Trigonal CsTaBr6 from first principles

This crystal was derived from TlTaF6 (R-3; itself a constructed crystal) by replacing Tl by Cs, then replacing F by Br.

How was it computed?
GPAW relaxed the cell in PBEsol, with GPAW's PBE PAW data sets, plane waves to 600 eV, Gaussian smearing of 0.02 eV. That geometry also served for the hybrid HSE06 (Quantum ESPRESSO). A copy was also relaxed with the machine-learned potential PET-MAD-S 1.6.

Computing times, on virtual CPUs of a shared Intel Xeon server
Method | k-points | One run
PBEsol (GPAW) | 4×4×4 | 3.4 min on 2 CPUs
r2SCAN (GPAW) | 4×4×4 | 7.4 min on 8 CPUs
MS-PBEl (VASP) | 4×4×4 | not given
HSE06 (Quantum ESPRESSO) | 2×2×2 | not given
DD-RSH-CAM (VASP) | 2×2×2 | not given
PET-MAD-S 1.6 | n/a | under 1 s on 1 CPU
One run is the wall time to compute the 8-atom cell from scratch, at fixed geometry with those k-points, plus any analysis of its bands, orbitals and charges, which differs between methods. One run of DD-RSH-CAM (VASP) leaves out the run for its permittivity.

An atom moved by 0.9 Å as the cell relaxed, so its bonds may not be those that it was built with. The formation energy's elemental references include the Br2 molecule.

Where are the atoms?
The crystal is trigonal (R-3). Its primitive cell in POSCAR format:
CsTaBr6
1.0
3.6127 -2.0858 -6.5737
-3.6127 -2.0858 -6.5737
0 4.1716 -6.5737
Br Ta Cs
6 1 1
Direct
0.6405 0.1031 0.537
0.3595 0.8969 0.463
0.1031 0.537 0.6405
0.8969 0.463 0.3595
0.537 0.6405 0.1031
0.463 0.3595 0.8969
0.5 0.5 0.5
0 0 0

What is known of its stability?
At 0 K, local-orbital WC in the program SIESTA finds no imaginary vibration at the zone centre, though PET-MAD-S 1.6 finds almost no stiffness against one strain.

What does the calculation predict?
Band gap (eV): PBEsol gives 1.79, HSE06 gives 2.49
Formation energy (eV/atom): PBEsol gives −1.334, PET-MAD-S 1.6 gives −1.485
Volume per atom (Å³): PBEsol gives 37.15, PET-MAD-S 1.6 gives 37.73
Harmonic-mean electron mass (m_e): PBEsol gives 0.898

In PBEsol the gap is indirect; the valence edge is mainly Br p; the conduction edge is mainly Ta d. MS-PBEl in the program VASP disagrees on the volume per atom, giving 46.08 Å³. The hybrid DD-RSH-CAM in the program VASP disagrees on the band gap, giving 3.80 eV.